Relaxed structures from a DFT study of the reaction Ru(EtCp)2* + H* → Ru(EtCp)* + EtCpH* on Ru(0001) precovered with 10.1 H per nm²

They can include metastable forms and reference structures, such as a clean host or a free molecule. Learned potentials proposed many of the starting structures, and made any amorphous part.

A slab (H16Ru100), relaxed in rev-vdW-DF2 with the first 50 atoms held:
116
Lattice="13.5531 0 0 -6.7765 11.7373 0 0 0 27.5" pbc="T T F"
Ru 0 1.565 6
Ru 2.711 1.565 6
Ru 5.421 1.565 6
Ru 8.132 1.565 6
Ru 10.842 1.565 6
Ru -1.355 3.912 6
Ru 1.355 3.912 6
Ru 4.066 3.912 6
Ru 6.777 3.912 6
Ru 9.487 3.912 6
Ru -2.711 6.26 6
Ru 0 6.26 6
Ru 2.711 6.26 6
Ru 5.421 6.26 6
Ru 8.132 6.26 6
Ru -4.066 8.607 6
Ru -1.355 8.607 6
Ru 1.355 8.607 6
Ru 4.066 8.607 6
Ru 6.776 8.607 6
Ru -5.421 10.955 6
Ru -2.711 10.955 6
Ru 0 10.955 6
Ru 2.711 10.955 6
Ru 5.421 10.955 6
Ru 1.355 0.782 8.138
Ru 4.066 0.782 8.138
Ru 6.777 0.782 8.138
Ru 9.487 0.782 8.138
Ru 12.198 0.782 8.138
Ru 0 3.13 8.138
Ru 2.711 3.13 8.138
Ru 5.421 3.13 8.138
Ru 8.132 3.13 8.138
Ru 10.843 3.13 8.138
Ru -1.355 5.477 8.138
Ru 1.355 5.477 8.138
Ru 4.066 5.477 8.138
Ru 6.777 5.477 8.138
Ru 9.487 5.477 8.138
Ru -2.711 7.825 8.138
Ru 0 7.825 8.138
Ru 2.711 7.825 8.138
Ru 5.421 7.825 8.138
Ru 8.132 7.825 8.138
Ru -4.066 10.172 8.138
Ru -1.355 10.172 8.138
Ru 1.355 10.172 8.138
Ru 4.066 10.172 8.138
Ru 6.777 10.172 8.138
Ru 0.003 1.56 10.265
Ru 2.707 1.571 10.256
Ru 5.418 1.566 10.265
Ru 8.131 1.568 10.265
Ru 10.845 1.567 10.27
Ru -1.351 3.912 10.26
Ru 1.362 3.909 10.262
Ru 4.073 3.914 10.26
Ru 6.772 3.916 10.261
Ru 9.484 3.907 10.256
Ru -2.709 6.26 10.265
Ru 0.002 6.258 10.271
Ru 2.715 6.256 10.258
Ru 5.421 6.254 10.26
Ru 8.133 6.257 10.265
Ru -4.069 8.608 10.271
Ru -1.352 8.606 10.27
Ru 1.357 8.607 10.269
Ru 4.073 8.606 10.262
Ru 6.774 8.604 10.264
Ru -5.421 10.952 10.258
Ru -2.712 10.954 10.264
Ru 0.002 10.955 10.268
Ru 2.71 10.954 10.266
Ru 5.421 10.957 10.262
Ru 4.053 0.797 12.34
Ru 2.746 3.133 12.342
Ru 5.428 3.135 12.323
Ru 8.11 3.159 12.342
Ru 4.074 5.473 12.324
Ru 6.769 5.477 12.325
Ru 9.482 5.458 12.341
Ru 5.424 7.783 12.345
Ru 1.397 0.777 12.365
Ru 6.762 0.816 12.364
Ru 9.471 0.794 12.394
Ru 12.194 0.782 12.39
Ru 0.001 3.146 12.392
Ru 10.828 3.167 12.366
Ru -1.374 5.47 12.365
Ru 1.39 5.474 12.362
Ru -2.715 7.8 12.392
Ru 0.008 7.822 12.394
Ru 2.731 7.796 12.363
Ru 8.113 7.792 12.366
Ru -4.06 10.194 12.365
Ru -1.372 10.185 12.393
Ru 1.349 10.17 12.393
Ru 4.067 10.151 12.39
Ru 6.795 10.162 12.39
H 8.126 0.029 13.425
H 10.839 0.001 13.42
H 5.397 0.051 13.424
H -1.356 2.369 13.414
H 1.394 2.35 13.409
H 9.464 2.388 13.416
H 0.007 4.671 13.422
H -1.369 7.03 13.433
H 1.406 7.013 13.433
H 9.455 7.001 13.428
H -2.717 9.405 13.424
H -0.006 9.395 13.431
H 2.732 9.373 13.421
H 5.428 9.367 13.412
H 8.11 9.396 13.422
H -6.757 11.732 13.41
